Relaxed point defects in MnAs2O4 (C2)

Each is one defect in a periodic cell, named by the atoms that it adds and removes. Nearby atoms may have rearranged, and its site needn't be the most stable one. Unless it was free, the lattice is the bulk crystal's, which may come from another functional.

One O vacancy (As20Mn10O39), relaxed in r2SCAN+U:
69
Lattice="-2.1882 -5.2324 8.9476 -1.0941 10.4648 4.4738 -11.4867 13.081 8.9055" pbc="T T T"
As -2.466 3.632 2.95
O -2.741 3.144 4.661
O -4.719 6.55 4.704
O -2.75 8.401 4.681
As -3.051 1.436 5.201
As -3.037 6.687 5.203
Mn -6.047 7.866 5.584
O -3.499 12.377 6.84
O -3.37 1.954 6.897
O -5.203 3.906 6.94
O -3.363 7.198 6.903
O -5.183 9.166 6.932
As -3.511 8.928 7.448
As -3.53 3.678 7.455
Mn -6.509 5.231 7.787
Mn -6.521 10.469 7.765
O -7.867 9.192 8.674
O -9.82 11.064 8.691
O -7.896 14.435 8.735
O -5.74 6.563 9.134
O -3.865 -2.061 9.154
O -3.831 3.176 9.16
O -3.813 8.44 9.16
O -5.825 11.782 9.174
As -4.115 1.453 9.662
As -4.073 6.716 9.662
Mn -7.111 7.839 10.012
Mn -7.165 13.068 10.074
As -10.157 11.547 10.401
As -10.142 16.863 10.42
O -8.407 6.392 10.644
O -10.322 9.814 10.928
O -8.492 11.776 10.941
O -8.472 17.048 10.961
O -10.417 15.201 11.06
O -4.447 1.939 11.368
O -6.292 3.877 11.388
O -4.439 7.204 11.365
O -6.296 9.137 11.385
As -4.627 3.663 11.922
As -4.63 8.919 11.929
Mn -7.648 5.204 12.153
Mn -7.621 10.441 12.247
As -10.648 9.286 12.622
As -10.639 19.816 12.643
As -10.68 14.635 12.776
O -8.965 3.957 13.15
O -8.964 9.133 13.113
O -10.925 10.997 13.16
O -8.965 14.468 13.197
O -6.919 6.55 13.519
O -6.885 11.775 13.619
As -5.26 6.673 14.091
Mn -8.223 7.829 14.505
Mn -8.246 13.061 14.494
As -11.149 16.555 14.527
As -11.224 6.338 14.846
As -11.233 11.535 14.851
O -9.557 6.561 15.386
O -9.559 11.758 15.369
O -11.411 14.972 15.402
O -11.409 9.826 15.467
O -7.409 9.161 15.873
Mn -8.733 10.461 16.742
As -11.743 14.583 17.131
As -11.759 9.36 17.171
O -11.991 16.308 17.616
O -12.025 11.088 17.681
O -12.487 15.083 19.889
